Relaxed point defects in Al3O3N (R-3m)

Each is one defect in a periodic cell, named by the atoms that it adds and removes. Nearby atoms may have rearranged, and its site needn't be the most stable one. Unless it was free, the lattice is the bulk crystal's, which may come from another functional.

One interstitial He atom (Al6HeN2O6), relaxed in r2SCAN with the lattice free:
15
Lattice="-2.8206 -4.8854 0 -5.6412 -0.0001 0 0 3.2569 -4.7102" pbc="T T T"
Al -8.371 -1.576 -4.672
Al -2.73 1.681 -4.236
O -7.044 -2.342 -3.534
O -4.057 -2.342 -3.534
O -2.73 -0.044 -3.534
N -5.55 0.052 -3.292
Al -8.371 -3.205 -2.317
He -5.55 -3.204 -2.317
Al -6.961 -0.762 -2.317
Al -4.14 -0.762 -2.317
N -2.73 -1.576 -1.343
O -7.044 -4.067 -1.1
O -4.057 -4.067 -1.1
O -5.55 -1.48 -1.1
Al -5.551 -3.205 -0.399

One interstitial Fe atom (Al36FeN12O36, net moment 2 μB), relaxed in r2SCAN with the lattice free:
85
Lattice="8.4958 4.905 0.0363 -8.4859 4.8881 -0.0181 -19.7734 8.1586 9.2924" pbc="T T T"
Al 0.006 9.786 0.021
Al -5.678 3.316 0.423
Al -2.817 8.08 0.443
Al -0.03 3.245 0.474
O -4.538 8.741 0.888
O -7.143 4.106 1.129
O -2.824 6.363 1.129
O 2.761 6.496 1.117
O -4.171 4.085 1.162
O -1.496 4.1 1.159
O 1.427 4.121 1.164
O -8.498 6.437 1.15
O -1.249 9.009 1.166
N -5.686 6.452 1.325
N -0.013 6.521 1.347
N -2.853 1.619 1.394
Al -7.044 5.664 2.321
Al -4.243 5.7 2.336
Al -1.421 5.735 2.339
Al 1.354 5.677 2.328
Al -5.732 8.11 2.262
Al -11.244 8.191 2.332
Al 0.021 8.161 2.343
Fe -3.399 9.162 2.339
Al -4.483 11.038 2.339
Al -9.818 5.751 2.38
N -8.405 4.883 3.317
N -11.291 9.797 3.314
N -5.626 9.805 3.267
O -5.644 4.971 3.513
O -4.342 7.223 3.513
O -9.933 7.35 3.497
O -6.986 7.311 3.492
O -12.657 7.382 3.544
O -8.453 9.871 3.502
O -7.103 12.18 3.499
O -1.263 7.265 3.55
O -10.961 5.032 3.754
Al -2.754 8.117 4.236
Al -14.179 8.195 4.201
Al -8.446 8.174 4.186
Al -11.25 6.546 4.697
Al -5.642 6.525 4.658
Al -8.44 11.415 4.667
Al -16.965 9.789 5.12
Al -11.287 9.791 5.136
Al -5.607 9.788 5.123
O -12.632 5.755 5.792
O -16.951 8.066 5.783
O -11.289 8.074 5.814
O -15.457 10.644 5.789
O -12.777 10.633 5.804
O -9.793 10.644 5.816
O -7.102 10.651 5.808
O -14.114 12.967 5.788
O -18.405 10.67 5.858
N -14.129 8.151 6.005
N -8.455 8.172 5.998
N -11.289 13.041 6.029
Al -15.542 7.339 6.967
Al -19.777 9.778 6.971
Al -14.117 9.783 6.974
Al -8.451 9.792 6.985
Al -21.202 12.217 6.968
Al -18.361 12.222 6.967
Al -15.536 12.226 6.964
Al -12.7 12.227 6.986
Al -9.876 12.232 6.997
N -14.111 11.412 7.942
N -16.942 16.314 7.948
N -19.798 11.411 7.955
O -18.447 8.918 8.146
O -22.621 11.478 8.145
O -16.995 11.484 8.077
O -21.269 13.806 8.137
O -18.296 13.816 8.139
O -15.467 8.922 8.152
O -11.282 11.496 8.167
O -15.616 13.819 8.161
O -12.635 13.821 8.183
Al -16.953 9.796 8.815
Al -19.784 14.673 8.817
Al -14.125 14.658 8.866
Al -22.613 13.02 9.286
Al -16.992 13.018 9.256

One interstitial Na atom (Al36N12NaO36), relaxed in r2SCAN with the lattice free:
85
Lattice="-8.5265 -4.8853 0.0188 0.0153 -9.797 -0.043 -2.8564 -21.1813 9.2014" pbc="T T T"
Al -8.522 -11.383 0.477
Al -5.716 -6.493 0.514
Al -2.834 -11.425 0.556
O -7.182 -15.422 1.131
O -2.83 -13.213 1.081
O -8.52 -13.105 1.121
O -7.024 -10.538 1.144
O -4.389 -10.53 1.061
O -1.27 -10.524 1.056
O -1.499 -5.683 1.146
O -5.693 -8.223 1.151
O -4.202 -5.669 1.156
N -5.691 -13.054 1.292
N -8.503 -8.152 1.31
N -2.846 -8.166 1.281
Al -1.374 -13.908 2.241
Al -5.675 -11.415 2.244
Al -4.266 -8.953 2.245
Al -1.419 -8.973 2.227
Al -7.06 -18.759 2.286
Al -8.482 -16.309 2.254
Al -4.261 -13.877 2.264
Al -7.119 -13.849 2.297
Al -2.89 -6.514 2.283
N -5.557 -19.617 3.246
N -8.565 -14.665 3.28
N -2.83 -14.667 3.256
O -8.496 -19.537 3.436
O -7.155 -17.182 3.447
O -1.557 -17.202 3.378
O -4.191 -17.138 3.416
O -1.188 -12.364 3.413
O -5.708 -14.602 3.454
O -7.084 -12.261 3.478
O -4.409 -12.287 3.494
O -2.952 -9.649 3.567
Al -2.685 -11.525 3.804
Al -8.659 -21.282 4.056
Al -5.69 -16.337 4.14
Al -2.845 -17.844 4.586
Al -5.723 -13.104 4.624
Al -8.53 -17.855 4.652
Al -4.508 -20.096 4.776
Na -6.89 -20.038 4.836
Al -8.558 -24.405 5.058
Al -2.886 -14.632 5.074
O -8.634 -26.072 5.731
O -7.057 -23.575 5.739
O -4.357 -23.622 5.737
O -10.019 -23.519 5.742
O -5.6 -21.358 5.714
N -2.98 -21.088 5.7
O -4.116 -18.633 5.741
O -2.855 -16.339 5.728
O -9.985 -18.613 5.767
N -8.548 -21.142 5.894
O -7.431 -18.485 5.888
N -5.733 -16.265 5.951
Al -10.001 -26.844 6.848
Al -8.587 -29.25 6.905
Al -7.17 -26.856 6.913
Al -4.3 -26.889 6.866
Al -5.705 -24.442 6.915
Al -7.136 -22.001 6.934
Al -4.303 -22.031 6.9
Al -9.971 -21.947 6.907
Al -2.829 -19.481 6.897
N -2.846 -27.665 7.849
N -8.627 -27.629 7.929
N -5.715 -22.808 7.93
O -9.888 -30.166 8.025
O -7.214 -30.17 8.003
O -5.708 -27.609 8.05
O -10.078 -25.262 8.012
O -4.355 -25.3 8.041
O -2.874 -22.684 7.981
O -4.196 -20.382 8.004
O -7.062 -25.29 8.055
O -8.569 -22.702 8.054
Al -5.699 -29.344 8.651
Al -8.549 -24.427 8.714
Al -2.863 -24.425 8.679
Al -8.553 -30.94 9.167
Al -5.701 -26.085 9.189
Al -2.859 -21.146 9.171

One interstitial H atom (Al36HN12O36, net moment 1 μB), relaxed in r2SCAN with the lattice free:
85
Lattice="8.4289 4.8664 0 -8.4289 4.8664 0 -19.6674 8.1107 9.3065" pbc="T T T"
Al -5.625 3.239 0.471
Al -0.006 3.239 0.471
Al -2.816 8.105 0.463
O -7.098 4.095 1.148
O -4.147 4.086 1.148
O -1.484 4.086 1.148
O 1.467 4.095 1.148
O -8.429 6.401 1.148
O -2.815 6.368 1.12
O 2.799 6.401 1.148
O -4.32 8.974 1.12
O -1.311 8.974 1.12
N -2.816 1.613 1.329
N -5.622 6.485 1.329
N -0.009 6.485 1.329
Al -2.815 3.239 2.319
Al -9.835 5.68 2.319
Al -7.03 5.672 2.319
Al -4.225 5.664 2.32
Al -1.406 5.664 2.319
Al 1.399 5.672 2.319
Al -5.634 8.105 2.32
H -2.815 8.105 2.319
Al 0.004 8.105 2.319
Al -4.225 10.546 2.319
N -8.438 4.859 3.31
N -11.244 9.73 3.31
N -5.622 9.726 3.31
O -5.63 4.942 3.491
O -6.962 7.249 3.491
O -4.32 7.237 3.519
O -1.311 7.237 3.518
O -12.576 7.258 3.491
O -9.913 7.258 3.49
O -8.429 9.809 3.491
O -2.815 9.842 3.518
O -7.098 12.115 3.49
Al -14.054 8.105 4.168
Al -8.435 8.105 4.168
Al -2.815 8.105 4.176
Al -11.244 6.496 4.651
Al -5.636 6.477 4.653
Al -8.424 11.343 4.651
Al -16.867 9.725 5.126
Al -11.244 9.731 5.126
Al -5.622 9.726 5.126
O -12.576 5.718 5.804
O -16.861 8.019 5.804
O -11.244 8.023 5.801
O -18.342 10.584 5.804
O -15.388 10.579 5.801
O -12.725 10.578 5.804
O -9.763 10.579 5.804
O -7.101 10.58 5.801
O -14.057 12.886 5.804
N -14.054 8.104 5.982
N -8.436 8.106 5.982
N -11.243 12.972 5.986
Al -15.459 7.295 6.973
Al -12.649 7.294 6.973
Al -19.674 9.73 6.972
Al -14.053 9.725 6.974
Al -8.435 9.727 6.973
Al -18.268 12.159 6.973
Al -15.461 12.162 6.974
Al -12.649 12.16 6.973
Al -9.838 12.159 6.972
N -14.055 11.349 7.96
N -19.673 11.351 7.964
N -16.862 16.215 7.964
O -18.339 8.875 8.144
O -15.385 8.87 8.142
O -22.483 11.432 8.144
O -16.866 11.436 8.142
O -11.241 11.435 8.141
O -21.151 13.737 8.142
O -18.197 13.741 8.144
O -15.535 13.742 8.142
O -12.573 13.743 8.141
Al -16.86 9.729 8.819
Al -19.676 14.595 8.819
Al -14.054 14.59 8.819
Al -19.662 8.112 9.293
Al -22.483 12.959 9.294
Al -16.874 12.978 9.294

One interstitial B atom (Al36BN12O36, net moment 1 μB), relaxed in r2SCAN with the lattice free:
85
Lattice="8.4646 4.8871 -0.0012 -8.4663 4.89 0.0006 -19.7552 8.1504 9.3965" pbc="T T T"
Al -2.811 4.864 0.004
Al 2.808 4.906 0.004
Al -5.629 3.23 0.471
Al -0.016 3.283 0.47
Al -2.865 8.121 0.468
O -7.126 4.079 1.088
O -8.496 6.452 1.088
O -1.374 8.982 1.093
O -4.169 4.107 1.176
O -1.51 4.101 1.177
O 1.473 4.109 1.175
O -2.814 6.419 1.174
O 2.797 6.414 1.176
O -4.313 9.016 1.174
N -2.892 1.652 1.308
N -0.014 6.442 1.308
N -5.602 6.541 1.257
Al -9.964 5.746 2.19
Al -6.988 5.74 2.152
Al -0.006 8.047 2.189
Al -4.231 5.709 2.322
Al -5.637 8.144 2.322
Al -2.864 3.261 2.351
Al -1.427 5.674 2.351
Al -7.073 10.552 2.351
Al -4.265 10.59 2.351
N -8.47 4.885 2.93
N -11.307 9.772 3.346
N -5.658 9.761 3.345
O -5.695 4.975 3.486
O -9.956 7.246 3.503
O -7.004 7.243 3.486
O -12.643 7.282 3.529
O -4.32 7.281 3.511
O -1.322 7.308 3.503
O -8.482 9.849 3.528
O -2.797 9.863 3.503
O -7.17 12.194 3.503
B -8.486 4.876 4.186
Al -8.476 8.113 4.213
Al -2.82 8.147 4.213
Al -14.144 8.155 4.214
Al -11.3 6.511 4.706
Al -5.664 6.505 4.687
Al -8.479 11.398 4.705
Al -11.305 9.771 5.17
Al -5.658 9.764 5.17
O -12.769 10.634 5.846
O -7.136 10.596 5.85
O -14.108 12.955 5.846
O -12.664 5.747 5.852
O -11.323 8.074 5.85
O -9.822 10.598 5.852
O -16.944 7.896 5.978
N -14.141 8.148 6.041
N -8.481 8.119 6.041
O -18.568 10.707 5.978
O -15.332 10.701 5.962
N -11.291 13.034 6.041
Al -16.952 9.766 6.108
Al -12.723 7.334 7.026
Al -8.477 9.754 7.025
Al -12.715 12.212 7.014
Al -15.518 7.275 7.075
Al -19.821 9.788 7.07
Al -14.082 9.778 7.069
Al -15.507 12.245 7.069
Al -9.903 12.157 7.068
Al -18.392 12.253 7.075
N -19.809 11.434 8.066
N -14.099 11.413 8.062
N -16.938 16.235 8.066
O -22.58 11.475 8.22
O -11.315 11.458 8.204
O -21.243 13.8 8.219
O -18.287 13.814 8.22
O -15.606 13.809 8.218
O -12.668 13.801 8.204
O -18.508 8.868 8.256
O -15.376 8.858 8.276
O -16.95 11.585 8.276
Al -16.932 9.777 8.777
Al -19.77 14.643 8.88
Al -14.139 14.664 8.879
Al -11.335 13.009 9.341

One interstitial Zn atom (Al36N12O36Zn), relaxed in r2SCAN with the lattice free:
85
Lattice="-8.5145 -4.853 0.0129 0.0555 -9.8023 -0.0151 -2.7489 -21.2083 9.316" pbc="T T T"
Al -2.172 -11.767 0.373
Al -8.546 -11.404 0.454
Al -5.682 -6.44 0.463
O -2.713 -13.425 1.046
O -1.017 -10.473 1.063
O -7.033 -15.365 1.173
O -8.44 -13.062 1.171
O -7.186 -10.457 1.154
O -4.769 -10.276 1.221
O -5.82 -8.094 1.156
O -1.494 -5.767 1.159
O -4.191 -5.694 1.165
N -8.618 -8.051 1.304
N -5.609 -12.958 1.374
N -2.865 -8.197 1.365
Zn -3.378 -11.117 2.057
Al -7.121 -18.685 2.314
Al -8.436 -16.234 2.344
Al -4.196 -13.862 2.313
Al -1.384 -13.92 2.321
Al -5.923 -11.292 2.303
Al -1.381 -8.979 2.313
Al -4.455 -8.777 2.3
Al -2.826 -6.532 2.337
Al -7.036 -13.826 2.351
N -2.798 -14.696 3.319
N -8.469 -14.62 3.347
N -5.717 -19.499 3.359
O -8.481 -19.462 3.484
O -1.438 -17.183 3.489
O -7.129 -17.12 3.485
O -4.149 -17.147 3.494
O -5.636 -14.555 3.515
O -7.019 -12.23 3.522
O -4.286 -12.266 3.627
O -1.212 -12.324 3.565
O -2.797 -9.689 3.605
Al -8.464 -21.182 4.181
Al -5.634 -16.275 4.177
Al -2.69 -11.464 4.26
Al -2.773 -17.958 4.646
Al -5.572 -22.814 4.674
Al -8.442 -17.921 4.673
Al -2.783 -14.687 5.139
Al -8.41 -24.434 5.154
Al -5.619 -19.56 5.163
O -8.392 -26.161 5.817
O -9.915 -23.579 5.826
O -6.907 -23.594 5.831
O -4.21 -23.627 5.808
O -9.794 -18.697 5.827
O -7.119 -18.686 5.823
O -4.108 -18.721 5.813
O -2.764 -16.416 5.791
O -5.581 -21.277 5.851
N -8.418 -21.191 6
N -2.701 -21.22 6.042
N -5.612 -16.313 5.997
Al -9.8 -26.896 6.999
Al -6.988 -26.901 6.974
Al -5.549 -24.487 6.972
Al -9.845 -22.019 6.96
Al -6.986 -22.013 7.041
Al -4.128 -22.026 6.989
Al -2.746 -19.574 6.985
Al -8.429 -19.545 6.967
Al -4.182 -17.141 6.967
N -2.703 -27.745 7.941
N -8.396 -27.721 7.964
N -5.509 -22.872 7.978
O -9.747 -30.199 8.109
O -5.554 -27.704 8.139
O -4.186 -25.366 8.129
O -7.061 -30.218 8.153
O -9.852 -25.269 8.179
O -6.904 -25.342 8.152
O -2.692 -22.776 8.157
O -8.435 -22.708 8.168
O -4.065 -20.424 8.164
Al -5.55 -29.441 8.848
Al -2.681 -24.512 8.777
Al -8.348 -24.403 8.869
Al -8.512 -30.91 9.26
Al -5.572 -26.24 9.289
Al -11.137 -25.984 9.318

One interstitial S atom (Al36N12O36S), relaxed in r2SCAN with the lattice free:
85
Lattice="-8.4591 -4.8748 -0.0332 0.0009 -9.7512 -0.0647 -2.8168 -21.0658 9.3367" pbc="T T T"
Al -2.797 -4.905 -0.002
Al -8.484 -11.39 0.394
Al -2.847 -11.431 0.365
Al -5.631 -6.548 0.424
O -7.12 -15.451 0.958
O -6.946 -10.57 1.024
O -4.332 -10.562 1.028
O -1.377 -10.571 0.993
O -8.508 -13.088 1.09
O -2.818 -13.124 1.084
O -5.637 -8.258 1.079
O -1.513 -5.69 1.141
N -8.461 -8.247 1.191
O -4.176 -5.682 1.153
N -5.63 -13.026 1.268
N -2.871 -8.141 1.297
Al -8.465 -16.367 1.987
Al -1.436 -13.873 2.216
Al -7.03 -13.829 2.212
Al -7.047 -9.006 2.232
Al -2.883 -16.275 2.27
Al -4.225 -13.826 2.287
Al -5.608 -11.407 2.264
Al -4.256 -8.943 2.322
Al -1.468 -8.94 2.257
N -8.478 -14.755 2.94
N -5.649 -19.548 3.198
O -7.084 -17.215 3.242
N -2.831 -14.664 3.261
O -1.385 -12.338 3.282
O -8.464 -19.47 3.356
O -1.498 -17.155 3.449
O -4.216 -17.109 3.46
O -5.674 -14.519 3.462
O -7 -12.273 3.462
O -4.273 -12.225 3.476
O -2.821 -9.646 3.488
Al -8.473 -21.159 4.085
Al -5.799 -16.204 4.176
Al -2.689 -11.334 4.204
Al -8.466 -17.893 4.428
S -8.475 -15.383 4.473
Al -2.879 -17.826 4.617
Al -5.613 -12.952 4.631
Al -5.661 -19.429 5.032
Al -2.82 -14.548 5.08
O -4.267 -23.447 5.74
O -5.613 -21.103 5.747
O -9.759 -18.528 5.702
O -7.175 -18.537 5.692
O -4.223 -18.569 5.78
O -2.872 -16.223 5.797
O -10.143 -23.319 5.869
O -6.808 -23.322 5.854
N -8.469 -21.103 5.933
N -2.797 -21.044 5.988
N -5.696 -16.177 6.024
Al -8.474 -23.87 6.099
O -8.472 -25.585 6.588
Al -4.292 -26.753 6.918
Al -4.198 -21.886 6.933
Al -6.939 -21.793 6.942
Al -8.463 -19.422 6.883
Al -9.865 -26.69 7.034
Al -7.078 -26.684 7.045
Al -5.578 -24.297 6.973
Al -9.998 -21.794 6.953
Al -2.915 -19.413 7.015
N -8.46 -27.659 7.944
O -8.471 -22.879 7.876
N -2.901 -27.527 7.954
N -5.593 -22.669 7.962
O -9.775 -30.089 8.057
O -7.138 -30.09 8.072
O -5.669 -27.496 8.134
O -4.299 -25.178 8.109
O -2.818 -22.628 8.119
O -4.207 -20.285 8.153
O -6.868 -25.173 8.293
O -10.088 -25.145 8.275
Al -5.668 -29.201 8.8
Al -8.472 -24.456 8.847
Al -2.818 -24.347 8.757
Al -8.451 -30.782 9.261
Al -2.894 -30.816 9.261

One interstitial C atom (Al36CN12O36), relaxed in r2SCAN with the lattice free:
85
Lattice="-8.4494 -4.9017 0.0282 -0.0196 -9.7693 -0.0287 -2.9024 -21.1452 9.307" pbc="T T T"
Al -8.433 -11.423 0.457
Al -2.85 -11.386 0.472
Al -5.627 -6.502 0.487
O -7.123 -15.412 1.139
O -8.486 -13.13 1.143
O -1.347 -10.55 1.121
O -6.986 -10.516 1.144
O -4.334 -10.545 1.146
O -5.624 -8.216 1.147
O -1.476 -5.653 1.065
O -2.816 -13.13 1.156
O -4.113 -5.652 1.181
N -5.717 -12.984 1.296
N -2.833 -8.197 1.279
N -8.402 -8.108 1.328
Al -4.346 -13.773 2.232
Al -1.312 -13.825 2.202
Al -2.761 -6.614 2.221
Al -7.011 -18.664 2.319
Al -8.435 -16.276 2.315
Al -7.117 -13.792 2.349
Al -5.722 -11.365 2.349
Al -4.23 -8.981 2.309
Al -1.445 -9.026 2.311
N -5.638 -19.503 3.293
N -8.479 -14.696 3.319
O -1.531 -17.339 3.444
O -8.304 -19.335 3.484
O -7.113 -17.087 3.49
O -4.153 -17.078 3.452
N -2.018 -15.124 3.494
O -5.721 -14.514 3.5
O -1.391 -12.292 3.459
O -7.071 -12.204 3.494
O -4.397 -12.214 3.497
O -2.864 -9.723 3.479
C -3.152 -14.461 3.594
Al -8.737 -21.022 4.155
Al -5.65 -16.221 4.176
Al -2.882 -11.423 4.171
Al -5.745 -22.748 4.637
Al -2.882 -17.929 4.617
Al -8.469 -17.87 4.654
Al -8.526 -24.397 5.105
Al -5.712 -19.517 5.106
Al -2.916 -14.599 5.438
O -8.528 -26.113 5.787
O -10.011 -23.572 5.815
O -7.069 -23.528 5.804
O -5.735 -21.214 5.804
O -4.225 -18.654 5.779
O -7.166 -18.642 5.828
O -2.902 -16.365 5.85
O -4.45 -23.496 5.935
O -9.828 -18.634 5.887
N -2.91 -21.15 5.964
N -8.559 -21.124 5.986
N -5.695 -16.233 6.004
Al -2.895 -19.517 6.947
Al -8.534 -29.275 6.974
Al -9.932 -26.833 6.985
Al -7.122 -26.838 6.958
Al -5.747 -24.37 6.996
Al -9.937 -21.973 6.991
Al -7.146 -21.942 6.961
Al -4.339 -21.935 6.995
Al -4.297 -17.081 6.981
N -2.906 -27.672 7.929
N -8.517 -27.641 7.979
N -5.761 -22.743 8.004
O -9.888 -30.135 8.146
O -7.231 -30.136 8.124
O -5.722 -27.567 8.128
O -4.386 -25.238 8.147
O -2.901 -22.666 8.142
O -4.232 -20.367 8.134
O -10.017 -25.266 8.151
O -7.058 -25.247 8.163
O -8.546 -22.676 8.152
Al -5.738 -29.297 8.772
Al -8.554 -24.383 8.815
Al -2.898 -24.373 8.804
Al -8.553 -30.914 9.294
Al -11.342 -26.034 9.325
Al -5.716 -26.022 9.28

One interstitial Ni atom (Al36N12NiO36), relaxed in r2SCAN with the lattice free:
85
Lattice="-8.4712 -4.8759 -0.0179 0.0203 -9.7868 -0.0022 -2.7646 -21.1968 9.3343" pbc="T T T"
Al -0.012 -9.743 0.004
Al -8.466 -11.396 0.458
Al -2.796 -11.426 0.482
Al -5.647 -6.525 0.478
O -7.124 -15.39 1.07
O -8.458 -13.1 1.147
O -2.803 -13.147 1.144
O -6.945 -10.56 1.109
O -1.314 -10.542 1.145
O -5.619 -8.278 1.096
O -1.497 -5.67 1.124
O -4.282 -10.57 1.172
O -4.166 -5.67 1.16
N -5.617 -13.037 1.327
N -2.8 -8.153 1.329
N -8.494 -8.129 1.269
Al -8.398 -16.271 2.236
Al -7.079 -8.991 2.16
Al -4.206 -13.861 2.319
Al -1.371 -13.91 2.29
Al -7.025 -13.847 2.318
Al -5.624 -11.417 2.332
Al -1.39 -8.962 2.337
Al -4.213 -8.949 2.321
Al -2.803 -6.524 2.326
O -6.89 -16.953 3.106
O -8.483 -19.615 3.287
N -5.582 -19.563 3.346
N -8.443 -14.668 3.304
N -2.793 -14.671 3.317
O -1.412 -12.206 3.428
O -4.075 -17.158 3.504
O -1.438 -17.182 3.504
O -5.595 -14.559 3.506
O -6.942 -12.277 3.502
O -4.297 -12.262 3.5
O -2.804 -9.674 3.505
Al -8.414 -21.185 4.145
Al -5.568 -16.292 4.166
Al -2.871 -11.36 4.164
Ni -6.948 -18.291 4.374
Al -2.754 -17.916 4.659
Al -5.609 -13.07 4.657
Al -8.917 -17.613 4.774
Al -8.417 -24.386 5.128
Al -2.816 -14.697 5.138
Al -5.424 -19.682 5.228
O -9.897 -23.557 5.803
O -6.921 -23.595 5.817
O -4.249 -23.616 5.822
O -5.548 -21.364 5.826
O -4.029 -18.709 5.833
O -2.768 -16.388 5.824
O -8.508 -26.042 5.909
O -9.839 -18.692 5.856
N -8.402 -21.186 5.98
N -2.76 -21.201 5.994
N -5.588 -16.288 6.009
O -6.818 -18.906 6.14
Al -6.951 -26.953 6.981
Al -4.153 -26.897 7.006
Al -5.592 -24.465 7.005
Al -9.823 -21.984 6.978
Al -6.994 -22.024 6.99
Al -4.168 -22.044 6.999
Al -8.367 -19.576 7
Al -2.742 -19.548 6.996
Al -9.844 -26.855 7.11
N -8.404 -27.716 7.979
N -2.737 -27.711 7.994
N -5.584 -22.84 7.997
O -9.724 -30.203 8.147
O -7.049 -30.254 8.197
O -5.556 -27.616 8.201
O -9.918 -25.281 8.177
O -6.919 -25.325 8.172
O -4.239 -25.315 8.161
O -8.405 -22.747 8.15
O -2.771 -22.726 8.18
O -4.106 -20.415 8.156
Al -5.576 -29.347 8.84
Al -8.397 -24.455 8.844
Al -2.755 -24.465 8.811
Al -8.361 -31.009 9.304
Al -5.592 -26.09 9.325
